Relaxed point defects in Sm4Pd2ZnCdO12 (P-1)

Each is one defect in a periodic cell, named by the atoms that it adds and removes. Nearby atoms may have rearranged, and its site needn't be the most stable one. Unless it was free, the lattice is the bulk crystal's, which may come from another functional.

One O vacancy (Cd4O47Pd8Sm16Zn4, charge +2), loosely relaxed in r2SCAN:
79
Lattice="-10.8663 -0.0115 0.0093 -5.432 -5.8143 -7.8065 5.44 -5.8477 7.8196" pbc="T T T"
O -11.266 -6.063 -5.851
O -6.1 -6.04 -5.932
Sm -8.337 -5.419 -5.81
Sm -13.45 -5.575 -5.691
O -4.31 -4.082 -4.528
O -9.159 -7.053 -4.327
O -3.764 -7.014 -4.306
O -9.806 -4.036 -4.253
Zn -5.437 -5.751 -3.976
Pd -8.162 -8.755 -3.863
Pd -2.739 -8.723 -3.901
Pd -8.153 -2.915 -3.892
Zn -10.793 -5.886 -3.799
O -6.514 -7.623 -3.506
O -11.996 -7.55 -3.505
O -12.584 -4.677 -3.472
O -7.127 -4.612 -3.429
Sm -11.044 -9.152 -2.132
O -3.397 -2.678 -2.103
Sm -5.552 -9.157 -1.974
O -8.836 -8.494 -1.991
O -3.371 -8.482 -2.047
Sm -7.957 -6.26 -1.975
Sm -2.686 -6.227 -1.961
Sm -10.962 -3.405 -2.032
O -8.806 -2.616 -2.048
O -10.18 -5.623 -1.864
O -4.882 -5.567 -1.949
Sm -5.594 -3.331 -1.944
O -1.536 -10.576 -0.567
O -6.364 -7.537 -0.495
O -1.571 -4.79 -0.525
O -6.366 -1.7 -0.471
O -0.923 -1.691 -0.52
O -7.091 -10.627 -0.394
O -0.781 -7.644 -0.419
O -7.092 -4.806 -0.398
Pd -5.403 -11.657 0.005
Cd -2.675 -8.753 0.006
Pd -10.841 -5.865 0.043
Pd -5.432 -5.837 0.003
Cd -2.699 -2.956 -0.04
Cd -8.208 -2.91 0.019
Pd -10.885 -0.052 -0.025
Cd -8.165 -8.746 0.058
O -3.755 -6.848 0.411
O -3.735 -1.013 0.354
O -4.481 -9.956 0.511
O -4.498 -4.136 0.499
O -9.239 -0.985 0.542
O -9.261 -6.942 0.623
O -9.97 -4.137 0.569
O -5.999 -6.096 1.931
O -0.657 -6.021 1.948
Sm -5.289 -8.334 2.006
Sm -8.214 -5.394 2.016
Sm -2.883 -5.415 2.011
Sm -5.282 -2.516 1.974
Sm 0.082 -2.483 2.047
O -7.465 -9.122 2.051
O -2.068 -9.057 2.079
Sm 0.052 -8.188 2.112
O -2.112 -3.177 2.072
O -7.482 -3.12 2.073
O -3.732 -7.054 3.46
O 1.724 -7.014 3.49
O -4.39 -4.056 3.535
O 1.066 -4.038 3.519
Pd -8.149 -8.794 3.878
Zn -0.011 -5.762 3.902
Zn -5.423 -5.897 3.953
O -6.51 -7.662 4.329
O -1.037 -7.645 4.28
O -7.165 -4.677 4.305
O -1.714 -4.643 4.379
Sm -2.55 -6.257 5.846
Sm 2.762 -6.257 5.788
O -4.759 -5.561 5.937
O 0.556 -5.599 5.878

One Sm vacancy (Cd4O48Pd8Sm15Zn4, charge -3), loosely relaxed in r2SCAN:
79
Lattice="-10.8663 -0.0115 0.0093 -5.432 -5.8143 -7.8065 5.44 -5.8477 7.8196" pbc="T T T"
O -5.998 -6.099 -5.877
O -11.525 -6.047 -5.881
Sm -13.803 -5.324 -5.838
Sm -8.176 -5.343 -5.838
O -9.131 -6.987 -4.352
O -3.69 -7.042 -4.366
O -9.843 -4.025 -4.303
O -4.3 -4.129 -4.223
Pd -8.151 -8.742 -3.882
Zn -10.851 -5.801 -3.935
Zn -5.418 -5.814 -3.907
Pd -2.711 -2.912 -3.897
O -11.883 -7.651 -3.553
O -6.466 -7.636 -3.508
O -7.179 -4.628 -3.493
O -12.553 -4.632 -3.445
Sm -2.581 -6.244 -2.054
Sm -5.57 -3.344 -2.11
Sm -5.544 -9.257 -1.994
Sm -10.95 -9.218 -1.977
O -8.791 -8.491 -2.028
O -3.36 -8.48 -2.044
Sm -8.024 -6.253 -1.985
O -10.242 -5.537 -1.963
Sm -11.011 -3.334 -1.977
O -3.385 -2.668 -2.048
O -8.872 -2.614 -2.003
O -4.784 -5.586 -1.895
O -0.909 -7.431 -0.75
O -6.951 -4.713 -0.616
O -6.355 -7.546 -0.545
O -0.98 -1.741 -0.499
O -7.049 -10.583 -0.432
O -1.632 -10.643 -0.415
O -1.672 -4.84 -0.449
O -6.298 -1.759 -0.446
Pd -5.425 -11.663 0.019
Cd -2.534 -8.662 0.033
Pd -10.837 -5.825 -0.035
Pd -5.427 -5.841 0.004
Cd -8.119 -2.963 0.018
Cd -2.764 -2.953 0.019
Pd -10.863 -0.05 -0.006
Cd -8.263 -8.645 0.14
O -9.027 -6.616 0.217
O -9.867 -10.072 0.424
O -4.471 -9.948 0.426
O -3.826 -6.901 0.528
O -9.975 -4.101 0.519
O -9.217 -1.079 0.464
O -3.79 -1.026 0.492
O -4.478 -4.196 0.649
Sm -5.224 -8.335 1.942
O -6.125 -6.125 1.912
O -0.559 -5.981 1.883
Sm -8.347 -5.467 2.04
Sm -2.745 -5.468 2.018
Sm -5.309 -2.462 2.014
Sm 0.119 -2.517 2.029
O -7.411 -9.027 2.102
O -2.293 -8.981 2.098
O -7.457 -3.285 2.082
O -2.061 -3.198 2.079
O -3.78 -7.016 3.475
O 1.089 -4.048 3.538
O 1.853 -6.946 3.621
O -4.386 -4.029 3.56
Zn 0.006 -6.209 3.761
Pd -2.786 -8.731 3.947
Zn -5.472 -5.864 3.872
Pd -8.124 -2.955 3.921
O -6.503 -7.627 4.361
O -7.114 -4.654 4.415
O -1.75 -4.654 4.368
O -1.242 -7.549 4.494
Sm 2.822 -6.278 5.85
Sm -2.629 -6.232 5.913
O -4.863 -5.665 5.882
O 0.588 -5.673 5.889

One Sm vacancy (Cd4O48Pd8Sm15Zn4, charge -2, atomic moments summing to 0.9 μB), loosely relaxed in r2SCAN:
79
Lattice="-10.8663 -0.0115 0.0093 -5.432 -5.8143 -7.8065 5.44 -5.8477 7.8196" pbc="T T T"
O -6.008 -6.097 -5.877
O -11.503 -6.049 -5.877
Sm -13.749 -5.357 -5.811
Sm -8.199 -5.357 -5.832
O -3.699 -7.041 -4.363
O -9.135 -6.996 -4.349
O -9.835 -4.024 -4.292
O -4.288 -4.134 -4.241
Pd -8.151 -8.746 -3.88
Zn -10.846 -5.806 -3.925
Zn -5.422 -5.819 -3.906
Pd -13.577 -2.922 -3.894
O -11.894 -7.643 -3.555
O -6.471 -7.637 -3.511
O -12.554 -4.635 -3.45
O -7.171 -4.623 -3.493
Sm -5.565 -3.342 -2.093
O -3.377 -2.665 -2.051
Sm -10.961 -9.203 -2.011
Sm -5.546 -9.249 -1.998
O -8.793 -8.501 -2.023
O -3.36 -8.481 -2.044
Sm -8.022 -6.252 -1.979
Sm -2.585 -6.241 -2.047
O -10.246 -5.542 -1.951
Sm -11.015 -3.343 -1.978
O -8.867 -2.625 -2.016
O -4.787 -5.584 -1.905
O -0.902 -7.438 -0.739
O -6.953 -4.713 -0.607
O -6.355 -7.541 -0.547
O -0.959 -1.717 -0.49
O -7.059 -10.584 -0.432
O -1.629 -10.639 -0.41
O -1.67 -4.836 -0.448
O -6.308 -1.752 -0.446
Pd -5.429 -11.663 0.02
Cd -2.542 -8.663 0.026
Pd -10.843 -5.829 -0.027
Pd -5.425 -5.839 0
Cd -8.126 -2.961 0.013
Cd -2.756 -2.947 0.015
Pd -10.864 -0.041 0.006
Cd -8.25 -8.638 0.141
O -9.036 -6.624 0.222
O -9.869 -10.088 0.441
O -4.464 -9.956 0.44
O -3.825 -6.903 0.525
O -9.982 -4.102 0.508
O -9.218 -1.071 0.466
O -3.793 -1.025 0.482
O -4.475 -4.19 0.636
Sm -5.228 -8.334 1.946
O -6.114 -6.121 1.911
O -0.563 -5.979 1.881
Sm -8.337 -5.464 2.033
Sm -2.77 -5.46 2.016
Sm -5.312 -2.47 2.01
Sm 0.119 -2.524 2.033
O -7.415 -9.036 2.098
O -2.294 -8.973 2.098
O -7.467 -3.274 2.078
O -2.066 -3.193 2.079
O -3.777 -7.017 3.483
O 1.088 -4.054 3.537
O 1.853 -6.946 3.615
O -4.385 -4.035 3.557
Zn 0.011 -6.203 3.764
Pd -2.771 -8.729 3.941
Zn -5.474 -5.865 3.876
Pd -8.131 -2.955 3.919
O -6.506 -7.63 4.359
O -7.116 -4.652 4.408
O -1.748 -4.653 4.365
O -1.232 -7.554 4.487
Sm 2.807 -6.269 5.841
Sm -2.622 -6.235 5.898
O -4.864 -5.654 5.891
O 0.578 -5.671 5.89

One Pd vacancy (Cd4O48Pd7Sm16Zn4, charge -4), loosely relaxed in r2SCAN:
79
Lattice="-10.8663 -0.0115 0.0093 -5.432 -5.8143 -7.8065 5.44 -5.8477 7.8196" pbc="T T T"
O -6.249 -6.153 -5.961
O -11.479 -6.019 -5.886
Sm -8.426 -5.359 -5.756
Sm -13.683 -5.267 -5.471
O -9.218 -7.081 -4.38
O -9.858 -3.926 -4.355
O -3.757 -7.019 -4.199
O -4.553 -4.207 -4.181
Zn -5.681 -5.771 -3.962
Pd -8.15 -2.915 -3.9
Zn -10.832 -6.017 -3.732
O -11.826 -7.81 -3.635
O -12.464 -4.986 -3.467
O -7.411 -4.749 -3.451
O -6.556 -7.584 -3.399
Sm -11.268 -3.36 -2.251
O -8.914 -8.446 -2.086
O -8.994 -2.565 -2.12
Sm -11.087 -9.261 -1.988
O -3.234 -8.54 -1.992
Sm -2.714 -6.241 -1.963
Sm -5.211 -3.323 -2.004
O -3.112 -2.742 -2.018
Sm -5.462 -9.186 -1.933
O -4.963 -5.63 -1.915
Sm -8.006 -6.281 -1.837
O -10.138 -5.469 -1.846
O -1.65 -10.734 -0.656
O -0.96 -7.432 -0.732
O -6.972 -10.578 -0.586
O -0.697 -1.789 -0.545
O -6.357 -1.746 -0.506
O -6.366 -7.585 -0.393
O -1.647 -4.787 -0.442
O -7.123 -4.824 -0.304
Cd -8.279 -8.913 -0.061
Cd -8.295 -2.911 -0.109
Pd -5.431 -5.839 0.01
Pd 0.003 -5.833 0.006
Pd -10.866 -0.014 0.007
Pd -5.433 -0.007 0.004
Cd -2.565 -8.767 0.13
Cd -2.582 -2.765 0.079
O -3.738 -6.855 0.322
O -4.495 -4.094 0.413
O -4.503 -9.932 0.526
O -9.214 -6.892 0.463
O -10.163 -9.889 0.566
O -3.888 -1.099 0.607
O -9.21 -0.944 0.676
O -9.9 -4.246 0.752
O -0.722 -6.208 1.866
O -5.899 -6.049 1.934
Sm -2.855 -5.399 1.855
O -7.75 -8.938 2.037
Sm -5.646 -8.354 2.025
Sm -8.146 -5.436 1.981
O -7.626 -3.138 2.012
Sm -5.399 -2.493 1.953
Sm 0.227 -2.418 2.007
O -1.866 -9.113 2.14
O -1.947 -3.232 2.104
Sm 0.405 -8.316 2.271
O -4.305 -4.096 3.419
O -3.448 -6.929 3.471
O 1.605 -6.692 3.486
O 0.966 -3.868 3.655
Zn -0.028 -5.662 3.751
Pd -2.715 -2.933 3.912
Pd 2.72 -2.926 3.908
Zn -5.181 -5.91 3.98
O -6.309 -7.472 4.198
O -7.105 -4.661 4.22
O -1.002 -7.752 4.376
O -1.642 -4.597 4.4
Sm 2.822 -6.417 5.494
Sm -2.435 -6.319 5.776
O 0.619 -5.659 5.906
O -4.612 -5.525 5.979

One interstitial O atom (Cd4O49Pd8Sm16Zn4, charge -2), loosely relaxed in r2SCAN:
81
Lattice="-10.8663 -0.0115 0.0093 -5.432 -5.8143 -7.8065 5.44 -5.8477 7.8196" pbc="T T T"
O -11.565 -6.154 -5.9
O -5.978 -6.103 -5.879
Sm -13.738 -5.423 -5.922
Sm -8.229 -5.45 -5.813
O -3.794 -7.079 -4.691
O -4.351 -4.041 -4.46
O -9.206 -7.053 -4.276
O -9.779 -4.133 -4.253
Zn -5.286 -5.877 -3.927
Zn -10.96 -5.832 -3.937
Pd -13.562 -2.97 -3.935
Pd -8.158 -2.948 -3.923
Pd -2.833 -8.601 -3.74
O -6.522 -7.617 -3.624
O -7.121 -4.649 -3.551
O -12.593 -4.657 -3.367
O -12.027 -7.496 -3.345
O -2.053 -9.721 -2.295
Sm -5.715 -9.243 -2.102
O -3.82 -8.034 -2.142
Sm -5.6 -3.327 -2.088
O -3.444 -2.575 -2.148
O -8.58 -8.524 -2.024
Sm -8.011 -6.243 -2.036
O -4.728 -5.443 -2.039
O -8.71 -2.735 -2.025
Sm -10.811 -9.068 -1.899
O -10.271 -5.697 -1.895
Sm -10.894 -3.438 -1.928
Sm -2.546 -6.176 -1.841
O -6.349 -7.483 -0.703
O -6.366 -1.706 -0.606
O -7.042 -10.629 -0.526
O -7.005 -4.776 -0.543
O -0.941 -7.561 -0.371
O -0.802 -1.824 -0.402
Cd -2.819 -8.923 -0.291
O -1.607 -4.752 -0.323
O -1.795 -10.93 -0.124
Pd -5.368 -5.86 -0.102
Cd -2.781 -2.865 -0.11
Pd -10.837 -5.857 0.045
Pd -5.447 -0.046 -0.002
Pd -0.003 -0.037 0.006
Cd -8.023 -8.718 0.102
Cd -8.068 -2.904 0.147
O -9.083 -0.931 0.204
O -9.999 -9.909 0.389
O -9.222 -6.94 0.391
O -3.733 -6.908 0.414
O -9.895 -4.132 0.481
O -4.518 -10.045 0.602
O -4.46 -4.194 0.563
O -3.924 -1.146 0.623
O -5.98 -6.205 1.72
Sm 0.006 -8.332 1.925
O -0.565 -6.028 1.949
O -2.217 -8.984 1.986
Sm -5.181 -8.371 2.042
Sm -8.192 -5.475 1.958
Sm -2.806 -5.435 1.959
O -2.187 -3.174 2.005
Sm 0.026 -2.574 1.963
O -7.331 -9.147 2.092
Sm -5.291 -2.557 2.052
O -7.432 -3.252 2.237
O 1.619 -7.184 3.283
O -3.714 -7.034 3.499
O -4.401 -4.068 3.595
O 1.011 -4.018 3.59
O -7.154 -5.529 3.816
Zn -5.353 -5.949 3.923
Zn 0.106 -5.909 3.922
Pd -2.73 -2.951 3.881
O -1.088 -7.637 4.233
O -6.371 -7.92 4.344
O -1.754 -4.717 4.255
Sm 2.977 -6.196 5.7
Sm -2.652 -6.302 5.828
O -4.916 -5.588 5.902
O 0.681 -5.602 5.911

One interstitial O atom (Cd4O49Pd8Sm16Zn4, charge -1, atomic moments summing to 0.9 μB), loosely relaxed in r2SCAN:
81
Lattice="-10.8663 -0.0115 0.0093 -5.432 -5.8143 -7.8065 5.44 -5.8477 7.8196" pbc="T T T"
O -11.551 -6.149 -5.903
O -5.999 -6.09 -5.898
Sm -13.734 -5.422 -5.911
Sm -8.241 -5.444 -5.821
O -3.81 -7.049 -4.644
O -4.355 -4.046 -4.44
O -9.199 -7.06 -4.288
O -9.79 -4.116 -4.252
Zn -5.335 -5.854 -3.933
Zn -10.959 -5.829 -3.937
Pd -13.567 -2.971 -3.931
Pd -8.156 -2.947 -3.921
Pd -2.833 -8.587 -3.795
O -6.507 -7.623 -3.617
O -7.127 -4.653 -3.537
O -12.037 -7.493 -3.354
O -12.59 -4.65 -3.371
Sm -5.691 -9.233 -2.086
O -3.718 -8.125 -2.1
Sm -5.612 -3.339 -2.068
O -3.448 -2.614 -2.133
O -8.584 -8.528 -2.027
Sm -8.015 -6.245 -2.022
O -4.767 -5.481 -2.007
O -8.72 -2.726 -2.029
Sm -10.785 -9.044 -1.901
Sm -2.577 -6.164 -1.858
O -10.278 -5.695 -1.906
Sm -10.901 -3.431 -1.946
O -6.349 -7.495 -0.676
O -6.37 -1.702 -0.598
O -7.038 -10.626 -0.518
O -7.026 -4.781 -0.515
O -0.936 -7.578 -0.384
O -0.848 -1.787 -0.448
O -1.618 -4.778 -0.325
O -1.791 -10.861 -0.173
Cd -2.791 -8.899 -0.245
Pd -5.393 -5.863 -0.071
Cd -2.781 -2.908 -0.088
Pd -10.84 -5.862 0.032
Pd -5.443 -0.041 -0.005
Pd -0.011 -0.016 -0.007
Cd -8.031 -8.721 0.106
Cd -8.079 -2.901 0.129
O -9.118 -0.945 0.231
O -9.989 -9.909 0.404
O -9.202 -6.914 0.366
O -3.757 -6.909 0.435
O -9.909 -4.135 0.47
O -4.511 -10.039 0.589
O -4.479 -4.199 0.575
O -3.899 -1.138 0.584
O -6.027 -6.197 1.764
Sm 0.018 -8.337 1.943
O -0.549 -6.04 1.945
Sm -8.248 -5.458 1.938
O -2.198 -8.989 1.996
Sm -5.196 -8.365 2.032
Sm -2.789 -5.442 1.963
O -2.164 -3.183 2.011
Sm -5.281 -2.547 2.043
Sm 0.032 -2.547 1.953
O -7.345 -9.143 2.099
O -7.443 -3.251 2.222
O 1.653 -7.159 3.301
O -3.706 -7.041 3.492
O 1.032 -4.018 3.544
O -4.391 -4.063 3.585
Zn -5.304 -5.941 3.944
Zn 0.094 -5.901 3.926
O -7.131 -5.507 3.899
Pd -2.715 -2.953 3.881
O -1.075 -7.648 4.236
O -6.408 -7.871 4.346
O -1.735 -4.716 4.27
O 3.447 -4.025 5.23
Sm -2.637 -6.3 5.837
Sm 2.936 -6.283 5.791
O -4.885 -5.557 5.903
O 0.683 -5.604 5.906

One interstitial Sm atom (Cd4O48Pd8Sm17Zn4, charge +3), loosely relaxed in r2SCAN:
81
Lattice="-10.8663 -0.0115 0.0093 -5.432 -5.8143 -7.8065 5.44 -5.8477 7.8196" pbc="T T T"
O -6.513 -6.394 -6.297
Sm -8.662 -5.472 -5.963
O -11.296 -6.07 -5.879
Sm -13.509 -5.519 -5.844
Sm -5.724 -5.343 -4.538
O -9.21 -7.085 -4.395
O -9.796 -4.037 -4.364
O -3.892 -6.956 -4.315
O -4.307 -3.767 -4.227
Pd -8.145 -8.72 -3.869
Pd -2.785 -8.671 -3.883
Pd -8.125 -2.935 -3.916
Zn -10.815 -5.869 -3.849
O -12.01 -7.533 -3.497
O -6.549 -7.474 -3.492
O -12.568 -4.638 -3.543
O -7.186 -4.494 -3.103
Zn -4.954 -7.104 -2.478
Sm -11.039 -3.315 -2.16
O -8.919 -2.552 -2.152
Sm -11.007 -9.152 -2.105
O -3.163 -2.61 -2.113
O -8.819 -8.424 -2.028
O -3.518 -8.381 -2.026
Sm -2.351 -6.152 -1.858
O -10.266 -5.565 -1.906
O -4.651 -5.368 -1.865
Sm -5.353 -3.143 -1.921
Sm -5.663 -9.532 -1.829
Sm -8.062 -6.213 -1.787
O -0.961 -1.56 -0.932
O -1.592 -10.52 -0.706
O -6.189 -7.508 -0.609
O -0.825 -7.544 -0.48
O -7.168 -10.739 -0.379
O -1.498 -4.677 -0.421
O -6.445 -1.761 -0.433
O -7.033 -4.803 -0.24
Cd -8.244 -2.931 -0.109
Cd -8.299 -8.87 -0.004
Pd -10.795 -5.814 0.031
Pd -5.305 -5.752 0.023
Cd -2.523 -2.785 0.037
Pd -5.491 -0.103 -0.034
Cd -2.623 -8.755 0.098
O -3.602 -6.78 0.323
O -3.909 -1.176 0.338
O -4.55 -9.98 0.37
O -9.14 -6.857 0.462
O -4.398 -4.055 0.493
O -9.855 -4.193 0.599
O -9.403 -1.126 0.573
O -10.007 -10.178 0.908
Sm -5.321 -8.278 1.931
O -5.876 -6.015 1.919
O -0.601 -6.012 1.92
O -7.457 -9.068 1.975
Sm 0.217 -8.155 1.955
Sm -2.821 -5.367 1.957
Sm -8.106 -5.349 1.98
Sm -5.364 -2.578 1.981
Sm 0.156 -2.611 2.01
O -2.026 -3.211 2.115
O -7.621 -3.02 2.063
O -1.797 -9.391 2.178
O -3.637 -7.087 3.309
O 1.812 -6.95 3.424
O -4.321 -4.033 3.517
O 1.036 -4.042 3.631
Pd -8.048 -8.694 3.835
Zn -0.002 -5.832 3.837
Zn -5.271 -5.885 3.931
O -6.365 -7.608 4.088
O -7.123 -4.552 4.22
O -1.053 -7.635 4.295
O -1.715 -4.636 4.395
Sm 2.84 -6.195 5.654
Sm -2.591 -6.304 5.764
O 0.518 -5.853 5.848
O -4.699 -5.483 5.875
Pd -5.497 -5.88 7.716

One interstitial Cd atom (Cd5O48Pd8Sm16Zn4, charge +2), loosely relaxed in r2SCAN:
81
Lattice="-10.8663 -0.0115 0.0093 -5.432 -5.8143 -7.8065 5.44 -5.8477 7.8196" pbc="T T T"
O -6.483 -6.393 -6.3
O -11.304 -6.075 -5.897
Sm -13.524 -5.489 -5.891
Sm -8.604 -5.429 -5.898
Cd -5.746 -5.177 -4.807
O -3.786 -7.04 -4.513
O -9.199 -7.08 -4.384
O -9.824 -4.023 -4.336
O -4.408 -3.745 -4.169
Pd -8.161 -8.747 -3.865
Pd -2.74 -8.701 -3.927
Zn -10.84 -5.879 -3.862
O -11.995 -7.549 -3.472
O -12.595 -4.658 -3.51
O -6.566 -7.612 -3.349
O -7.192 -4.556 -3.289
Zn -4.882 -6.888 -2.947
Sm -10.997 -9.158 -2.081
O -3.577 -8.309 -2.118
Sm -10.989 -3.326 -2.143
O -8.843 -2.606 -2.119
O -3.267 -2.617 -2.091
O -8.813 -8.452 -2.017
Sm -5.453 -3.289 -2.009
Sm -8.017 -6.227 -1.862
O -10.246 -5.592 -1.921
Sm -5.702 -9.342 -1.802
Sm -2.342 -6.168 -1.83
O -4.613 -5.464 -1.795
O -0.952 -1.598 -0.893
O -1.586 -10.524 -0.701
O -0.839 -7.533 -0.471
O -6.354 -1.744 -0.495
O -7.16 -10.713 -0.371
O -6.292 -7.518 -0.435
O -6.977 -4.782 -0.373
O -1.483 -4.659 -0.443
Cd -8.152 -2.918 -0.067
Pd -5.458 -0.05 -0.051
Cd -8.291 -8.822 0.032
Cd -2.683 -8.764 -0.007
Pd -10.786 -5.8 0.017
Cd -2.585 -2.812 0.012
Pd -5.318 -5.798 0.052
O -3.812 -1.046 0.301
O -4.565 -9.944 0.411
O -3.647 -6.833 0.432
O -9.159 -6.845 0.47
O -9.839 -4.157 0.526
O -4.371 -4.112 0.525
O -9.35 -1.107 0.485
O -10.008 -10.133 0.838
O -5.927 -6.004 1.947
O -0.579 -5.966 1.923
Sm -5.291 -2.556 1.945
Sm 0.137 -2.588 1.922
O -7.48 -9.07 2.023
Sm -5.335 -8.259 1.959
Sm 0.162 -8.134 1.985
Sm -8.145 -5.376 1.982
Sm -2.822 -5.386 2.007
O -1.923 -9.22 2.084
O -2.049 -3.2 2.105
O -7.49 -3.108 2.056
O -3.683 -7.046 3.402
O 1.796 -6.958 3.447
O 1.103 -4.055 3.478
O -4.348 -4.028 3.513
Pd -2.702 -8.764 3.883
Pd -8.094 -8.718 3.876
Zn -5.344 -5.864 3.944
Zn 0.012 -5.768 3.868
O -6.402 -7.639 4.128
O -1.067 -7.614 4.263
O -7.122 -4.602 4.276
O -1.715 -4.631 4.401
Sm 2.797 -6.225 5.708
Sm -2.575 -6.305 5.782
O 0.531 -5.682 5.842
O -4.696 -5.496 5.868
Pd -5.486 -5.879 7.691

One interstitial Zn atom (Cd4O48Pd8Sm16Zn5, charge +2), loosely relaxed in r2SCAN:
81
Lattice="-10.8663 -0.0115 0.0093 -5.432 -5.8143 -7.8065 5.44 -5.8477 7.8196" pbc="T T T"
O -11.737 -6.177 -6.075
O -5.997 -6.039 -5.895
Sm -13.998 -5.429 -5.915
Sm -8.235 -5.389 -5.886
Zn -11.386 -4.863 -4.811
O -9.179 -7.054 -4.504
O -3.764 -7.009 -4.359
O -9.792 -3.965 -4.35
O -4.366 -4.009 -4.352
Pd -8.178 -8.701 -3.898
Pd -2.747 -8.712 -3.861
Zn -5.44 -5.807 -3.899
O -6.535 -7.566 -3.466
O -7.143 -4.604 -3.476
O -12.006 -7.615 -3.319
O -12.575 -4.564 -3.326
Zn -10.396 -6.678 -3.102
O -8.993 -8.266 -2.103
Sm -5.562 -3.287 -2.056
O -8.776 -2.637 -2.089
O -3.397 -2.617 -2.105
Sm -5.574 -9.165 -2.009
O -3.417 -8.424 -2.028
Sm -10.944 -3.293 -1.976
Sm -7.784 -6.18 -1.866
Sm -2.635 -6.198 -1.897
O -4.866 -5.553 -1.927
Sm -11.075 -9.295 -1.845
O -10.043 -5.461 -1.748
O -6.416 -1.642 -0.669
O -7.105 -10.565 -0.58
O -0.869 -7.501 -0.456
O -0.952 -1.703 -0.525
O -1.717 -10.66 -0.403
O -6.299 -7.51 -0.441
O -1.558 -4.755 -0.42
O -6.991 -4.69 -0.405
Cd -8.141 -8.731 0.015
Cd -2.757 -8.741 -0.004
Pd -5.387 -5.758 0.015
Cd -8.132 -2.876 0.012
Cd -2.716 -2.883 -0.021
Pd -10.793 -5.806 0.086
O -3.727 -6.782 0.427
O -9.307 -1.083 0.385
O -3.893 -1.036 0.447
O -10.002 -9.938 0.456
O -9.16 -6.867 0.55
O -4.473 -4.078 0.486
O -4.573 -9.981 0.605
O -9.874 -4.125 0.613
Sm -5.219 -8.113 1.913
O -6.01 -5.956 1.94
Sm -5.333 -2.513 1.936
O -2.065 -8.999 2.032
Sm 0.096 -8.255 1.986
O -0.574 -6.022 1.967
Sm -8.256 -5.374 2.045
Sm -2.768 -5.353 1.993
Sm 0.113 -2.499 2.012
O -7.296 -9.206 2.114
O -7.506 -3.151 2.111
O -2.058 -3.141 2.078
O -3.686 -6.984 3.442
O 1.727 -7.025 3.449
O -4.367 -4.024 3.49
O 1.062 -4.006 3.547
Pd -8.129 -8.75 3.9
Pd -2.695 -8.721 3.879
Zn -5.432 -5.783 3.906
Zn 0.017 -5.82 3.921
O -1.059 -7.615 4.235
O -6.493 -7.615 4.295
O -1.727 -4.598 4.34
O -7.175 -4.625 4.402
Sm -2.627 -6.252 5.763
Sm 2.811 -6.27 5.803
O -4.872 -5.658 5.873
O 0.626 -5.558 5.864
Pd -0.066 -5.831 7.739
Pd 5.385 -5.865 7.786

One interstitial Pd atom (Cd4O48Pd9Sm16Zn4, charge +4), loosely relaxed in r2SCAN:
81
Lattice="-10.8663 -0.0115 0.0093 -5.432 -5.8143 -7.8065 5.44 -5.8477 7.8196" pbc="T T T"
O -11.923 -6.215 -6.185
O -5.84 -6.07 -5.87
Sm -8.063 -5.582 -5.87
Sm -14.106 -5.481 -5.812
Pd -11.178 -4.703 -5.143
O -9.208 -7.046 -4.431
O -3.809 -7.072 -4.274
O -4.377 -4.004 -4.298
O -9.813 -3.959 -4.041
Pd -8.182 -8.714 -3.894
Pd -2.76 -8.749 -3.839
Zn -5.485 -5.859 -3.814
O -12.477 -4.69 -3.519
O -6.589 -7.543 -3.449
O -7.162 -4.619 -3.446
O -11.997 -7.681 -3.349
Zn -10.601 -6.441 -3.296
O -3.278 -2.678 -2.156
Sm -5.585 -9.145 -2.092
O -8.928 -8.404 -2.071
Sm -5.513 -3.309 -2.087
O -8.787 -2.575 -2.098
O -3.385 -8.485 -1.965
Sm -2.628 -6.251 -1.897
O -4.834 -5.578 -1.917
Sm -10.949 -3.305 -1.937
Sm -11.075 -9.233 -1.821
Sm -7.912 -6.221 -1.844
O -10.125 -5.5 -1.766
O -6.435 -1.582 -0.835
O -6.995 -10.515 -0.702
O -0.979 -1.68 -0.523
O -1.754 -10.69 -0.374
O -6.273 -7.538 -0.391
O -0.926 -7.513 -0.398
O -1.581 -4.775 -0.415
O -7.016 -4.708 -0.438
Cd -8.147 -8.793 -0.013
Pd -5.404 -5.745 -0.007
Cd -2.743 -2.885 -0.032
Cd -8.089 -2.849 -0.027
Cd -2.815 -8.787 0.081
Pd -10.806 -5.829 0.073
O -9.275 -1.051 0.328
O -3.738 -6.777 0.443
O -4.542 -4.028 0.409
O -10.006 -9.943 0.475
O -9.13 -6.861 0.462
O -9.879 -4.12 0.524
O -3.987 -1.132 0.547
O -4.621 -10.175 1.014
Sm -5.259 -7.929 1.933
O -6.039 -5.844 1.925
O -7.348 -9.262 2.019
Sm 0.063 -8.279 1.988
O -0.508 -6.02 1.975
Sm -8.307 -5.363 2.007
Sm -2.693 -5.332 1.974
Sm -5.359 -2.568 1.996
Sm 0.138 -2.553 1.987
O -2.065 -9.146 2.058
O -7.585 -3.124 2.102
O -2.065 -3.064 2.064
O 1.758 -7.076 3.436
O -3.663 -6.97 3.408
O -4.317 -4.066 3.448
O 1.06 -4.047 3.547
Pd -8.088 -8.791 3.843
Pd -2.707 -8.732 3.878
Zn -5.428 -5.717 3.9
Zn 0.048 -5.863 3.965
O -6.433 -7.66 4.19
O -1.047 -7.648 4.176
O -1.696 -4.607 4.267
O -7.148 -4.628 4.38
Sm -2.679 -6.193 5.725
Sm 2.889 -6.278 5.751
O -4.935 -5.635 5.865
O 0.72 -5.544 5.913
Pd -0.085 -5.884 7.721
Pd 5.396 -5.859 7.778
